Relaxed crystal structures

BaLaTe4 (C2/m), relaxed in r2SCAN+rVV10:
{"group": "C2/m", "cell": {"a": 16.134, "b": 6.27, "c": 10.82, "beta": 127.89}, "sites": [["Ba", "4i", 0.1022, 0, 0.3054], ["La", "4i", 0.3686, 0, 0.241], ["Te", "4i", 0.0973, 0, 0.6458], ["Te", "4i", 0.379, 0, 0.5522], ["Te", "8j", 0.1369, 0.2544, 0.0378]]}

Ba2SnTe5 (Pnma), relaxed in r2SCAN+rVV10:
{"group": "Pnma", "cell": {"a": 6.897, "b": 24.376, "c": 6.963}, "sites": [["Ba", "8d", 0.0061, 0.0996, 0.011], ["Sn", "4c", 0.3963, 0.25, 0.0873], ["Te", "4c", 0.4902, 0.25, 0.4821], ["Te", "8d", 0.0086, 0.1459, 0.5174], ["Te", "8d", 0.1442, 0.0031, 0.643]]}

Ba2AlTe4 (P21/m), relaxed in r2SCAN+rVV10:
{"group": "P2_1/m", "cell": {"a": 8.034, "b": 6.759, "c": 9.853, "beta": 107.74}, "sites": [["Ba", "2e", 0.219, 0.25, 0.4274], ["Ba", "2e", 0.2627, 0.25, 0.9439], ["Al", "2e", 0.7522, 0.25, 0.8092], ["Te", "2e", 0.8994, 0.25, 0.0804], ["Te", "2e", 0.9233, 0.25, 0.6253], ["Te", "4f", 0.4914, 0.5085, 0.7346]]}
